Relaxed point defects in Sc4FeAl3 (Im-3m)

Each is one defect in a periodic cell, named by the atoms that it adds and removes. Nearby atoms may have rearranged, and its site needn't be the most stable one. Unless it was free, the lattice is the bulk crystal's, which may come from another functional.

One Sc vacancy (Al18Fe6Sc23, net moment 5.5 μB), relaxed in r2SCAN:
47
Lattice="-6.6866 0 6.6866 3.3433 -10.0299 3.3433 13.3733 -20.0599 13.3733" pbc="T T T"
Sc 1.741 -5.074 1.741
Fe 3.434 -9.928 3.434
Al -0.017 -3.413 3.358
Al 3.515 -6.93 3.515
Sc 1.546 -8.316 5.047
Sc -1.647 -5 5.04
Sc 5.063 -11.815 5.063
Al 3.533 -9.809 6.443
Al 6.515 -9.786 6.515
Fe -0.077 -6.639 6.61
Fe 6.687 -13.373 6.687
Al -3.329 -3.413 6.67
Sc -1.64 -8.316 8.232
Sc 8.311 -14.932 8.311
Sc 4.985 -11.651 8.287
Sc 5.086 -15.095 8.388
Sc 1.719 -11.562 8.406
Sc 1.672 -8.358 8.358
Al 6.93 -16.937 9.84
Fe 9.939 -16.818 9.939
Al 3.343 -13.373 10.03
Al 6.672 -13.304 10.047
Al -0.243 -9.809 10.22
Sc 11.632 -21.672 11.632
Sc 8.325 -15.084 11.616
Sc 11.702 -18.388 11.702
Sc 4.968 -15.185 11.654
Sc 1.6 -11.651 11.672
Sc 8.327 -18.43 11.828
Sc 1.701 -15.095 11.773
Al 13.373 -23.403 13.373
Al 10.004 -20.108 13.411
Al 6.713 -16.66 13.399
Al 3.36 -13.304 13.359
Fe 6.764 -20.107 13.45
Al 3.153 -16.937 13.617
Sc 8.334 -21.746 15.02
Sc 5.141 -18.43 15.013
Sc 8.358 -18.388 15.045
Sc 4.929 -15.084 15.012
Sc 11.788 -21.692 15.078
Al 13.336 -26.699 16.743
Fe 10.03 -23.403 16.717
Al 6.724 -20.108 16.69
Al 10.004 -20.117 16.691
Sc 8.391 -21.692 18.474
Al 10.056 -26.699 20.023

One Fe vacancy (Al18Fe5Sc24, net moment 3.6 μB), relaxed in r2SCAN:
47
Lattice="-6.6866 0 6.6866 3.3433 -10.0299 3.3433 13.3733 -20.0599 13.3733" pbc="T T T"
Sc 1.672 -5.015 1.672
Al 3.343 -6.645 3.343
Al 0 -3.339 3.329
Al -3.343 0 3.343
Sc 5.012 -11.691 5.012
Sc 1.677 -8.37 5.009
Sc 5.012 -8.369 5.012
Sc -1.672 -5.015 5.015
Fe 6.687 -13.306 6.687
Al 3.344 -10.03 6.739
Al 6.687 -10.03 6.687
Fe 0 -6.789 6.687
Al -3.357 -3.339 6.687
Sc 4.99 -15.04 8.383
Sc 8.358 -15.045 8.358
Sc 1.669 -11.724 8.356
Sc 5.018 -11.725 8.355
Sc -1.677 -8.37 8.364
Sc 1.669 -8.336 8.356
Fe 10.03 -16.784 10.03
Al 6.687 -16.721 10.016
Al 3.343 -13.354 10.03
Al 6.701 -13.369 10.03
Al 0.053 -10.03 10.031
Fe 3.343 -10.03 10.03
Sc 11.705 -21.721 11.705
Sc 8.361 -18.365 11.699
Sc 11.705 -18.399 11.705
Sc 8.334 -15.05 11.726
Sc 1.696 -15.04 11.677
Sc 5.015 -15.045 11.702
Sc 1.669 -11.725 11.705
Al 13.373 -23.445 13.373
Al 9.977 -20.06 13.373
Al 3.329 -16.721 13.373
Al 6.687 -16.735 13.373
Al 3.343 -13.369 13.387
Sc 8.36 -21.754 15.047
Sc 11.707 -21.72 15.039
Sc 5.012 -18.365 15.048
Sc 8.36 -18.366 15.047
Sc 5.04 -15.05 15.02
Al 13.387 -26.751 16.717
Fe 10.03 -23.301 16.717
Al 6.686 -20.06 16.664
Sc 8.353 -21.72 18.394
Al 10.03 -26.751 20.074

One Al vacancy (Al17Fe6Sc24, net moment 4.7 μB), relaxed in r2SCAN:
47
Lattice="-6.6866 0 6.6866 3.3433 -10.0299 3.3433 13.3733 -20.0599 13.3733" pbc="T T T"
Al 0 -3.376 3.343
Fe 3.352 -10.027 3.353
Sc -1.646 -5.021 5.023
Sc 1.73 -8.266 5.096
Sc 4.958 -8.262 5.111
Fe 6.695 -13.376 6.696
Al 3.343 -10.059 6.687
Al 0.024 -10.02 6.678
Al 6.663 -10.02 6.695
Fe -0.113 -6.687 6.669
Al -3.343 -3.372 6.687
Sc -1.643 -8.349 8.336
Sc 1.728 -8.262 8.263
Sc -1.643 -5.024 8.336
Sc 5.074 -15.138 8.439
Sc 1.651 -11.686 8.389
Sc 5.015 -11.702 8.358
Sc 8.302 -15.142 8.454
Al 3.367 -13.383 10.021
Al 6.687 -13.344 10.03
Al 0 -9.953 10.03
Fe 3.335 -10.027 10.021
Al -3.335 -6.687 9.98
Sc 8.299 -18.295 11.621
Sc 5.072 -15.142 11.606
Sc 8.299 -15.138 11.621
Sc 11.676 -18.382 11.694
Sc -1.651 -11.686 11.671
Sc 1.672 -11.702 11.702
Al 13.35 -23.413 13.382
Al 10.03 -20.027 13.373
Al 3.343 -16.717 13.373
Al 6.679 -16.717 13.424
Al 3.343 -13.45 13.373
Sc 15.02 -25.081 15.037
Sc 11.702 -21.732 15.045
Sc 8.337 -21.747 15.076
Sc 4.987 -18.379 15.068
Sc 8.384 -18.382 15.053
Sc 4.987 -15.054 15.068
Al 13.373 -26.747 16.717
Fe 10.021 -23.406 16.707
Al 6.687 -20.031 16.717
Fe 3.456 -16.717 16.734
Sc 5.036 -21.747 18.358
Sc 8.358 -21.732 18.388
Al 10.03 -26.747 20.06
